Relaxed surfaces of ScCrB2O6 (R-3)

Miller indices refer to the conventional cell with roughly a = 4.7 Å, c = 14.8 Å. A slab's termination, or an adsorbate's site, needn't be the most stable one. Unless it was free, the lattice is the bulk crystal's, which may come from another functional.

A (10-14) slab (8 B, 4 Cr, 24 O and 4 Sc atoms, net moment 12 μB), relaxed in r2SCAN+U:
40
Lattice="4.6693 0 0 0 7.3178 0 0 0 24.8215" pbc="T T F"
O 3.943 6.629 7.515
O 0.807 2.943 7.6
B 4.633 0.235 8.209
O 1.358 0.279 8.207
O 3.311 3.784 8.221
B 0.037 3.785 8.315
Cr 2.283 2.061 8.397
Sc 2.415 5.715 8.386
O 3.949 1.121 9.057
O 0.642 4.726 9.162
O 1.698 2.315 10.218
O 3.069 5.95 10.314
Sc 4.639 1.339 11.011
B 2.347 3.247 11.01
O 3.719 3.259 11.034
Cr 0.019 5.005 11.025
O 0.96 6.776 11.039
B 2.33 6.796 11.12
O 1.617 4.086 11.807
O 2.975 0.389 11.916
O 4.029 5.309 12.905
O 0.718 1.612 13.014
B 0.005 6.219 13.702
Cr 2.316 0.692 13.796
O 3.285 2.439 13.787
B 4.657 2.451 13.812
Sc 2.365 4.358 13.811
O 1.374 6.24 13.782
O 3.935 7.066 14.507
O 0.637 3.382 14.603
O 1.693 0.972 15.659
O 3.055 4.577 15.764
Cr 0.052 3.637 16.425
Sc 4.588 7.301 16.436
B 2.297 1.912 16.507
O 3.693 1.913 16.601
O 0.977 5.418 16.614
B 2.371 5.462 16.612
O 1.527 2.755 17.222
O 3.06 6.387 17.307

A (01-12) slab (6 B, 3 Cr, 18 O and 3 Sc atoms, net moment 9 μB), relaxed in r2SCAN+U:
30
Lattice="4.6693 0 0 0 5.6346 0 0 0 25.6858" pbc="T T F"
O 3.462 1.011 7.766
B 2.173 1.011 8.113
O 1.339 2.139 8.317
O 1.496 5.479 8.499
Cr 4.662 0.897 9.253
Sc 2.22 3.712 9.32
O 3.977 4.699 9.96
O 3.177 1.952 10.179
O 1.014 1.31 11.009
B 2.384 1.298 11.089
O 1.336 4.172 11.108
B 4.619 4.202 11.083
O 3.006 0.671 12.149
O 3.934 3.657 12.134
Sc 0 1.765 12.843
Cr 2.335 4.583 12.843
O 1.664 2.859 13.536
O 0.735 5.508 13.552
B 2.285 2.232 14.597
B 0.05 4.963 14.603
O 3.333 4.993 14.578
O 3.655 2.22 14.677
O 1.492 1.579 15.507
O 0.692 4.466 15.725
Cr 0.007 2.634 16.432
Sc 2.449 5.453 16.366
O 3.173 3.686 17.187
O 3.33 1.392 17.368
B 2.496 2.52 17.573
O 1.208 2.519 17.92

A (2-1-16) slab (12 B, 6 Cr, 36 O and 6 Sc atoms, net moment 18 μB), relaxed in r2SCAN+U:
60
Lattice="7.3178 0 0 -2.9793 7.5186 0 0 0 27.0179" pbc="T T F"
O 2.667 6.801 8.827
B 2.149 5.485 8.986
O 4.643 1.738 9.113
O 2.954 4.437 9.12
O 0.747 5.536 9.141
Cr 3.902 0.016 9.37
O 2.067 0.73 9.438
Sc -0.023 0.3 9.608
O 0.698 2.562 9.686
B 1.903 2.02 9.985
B 5.356 2.211 10.141
O 5.432 3.536 10.492
Sc 0.08 4.239 10.78
O 4.601 6.139 10.757
O 6.133 1.272 10.864
Cr 3.631 4.323 10.907
O 2.741 2.497 10.985
O 0.962 7.378 11.302
O 1.912 5.195 11.462
B -1.864 6.483 11.798
B 1.877 6.503 11.865
O 1.063 0.284 12.225
O -0.962 5.581 12.276
O 0.244 2.955 12.527
Sc 2.955 1.236 12.657
Cr 6.607 1.202 12.755
O 2.735 6.934 12.849
O 3.976 4.269 12.938
O 4.868 2.083 13.012
B 1.08 3.332 13.548
B 4.878 3.379 13.47
O 1.091 4.627 14.006
O 1.983 2.442 14.08
O 0.245 7.296 14.169
Cr -0.649 5.509 14.263
Sc 3.004 5.475 14.361
O 5.715 3.756 14.491
O -0.397 1.13 14.742
O -2.422 6.426 14.792
B 0.504 0.228 15.22
B 4.082 0.208 15.153
O 4.047 1.516 15.556
O 2.017 6.851 15.716
O 3.217 4.214 16.033
Cr 2.328 2.387 16.111
Sc 5.879 2.472 16.238
O -0.174 5.438 16.154
O 1.358 0.572 16.261
O 0.526 3.175 16.526
B 0.602 4.5 16.877
B 4.055 4.69 17.033
O 5.26 4.149 17.332
Sc -1.336 6.411 17.41
O 3.891 5.981 17.58
Cr 2.057 6.694 17.648
O 5.212 1.175 17.877
O 3.004 2.274 17.898
O 1.316 4.973 17.905
B 3.809 1.225 18.032
O 0.312 7.428 18.191
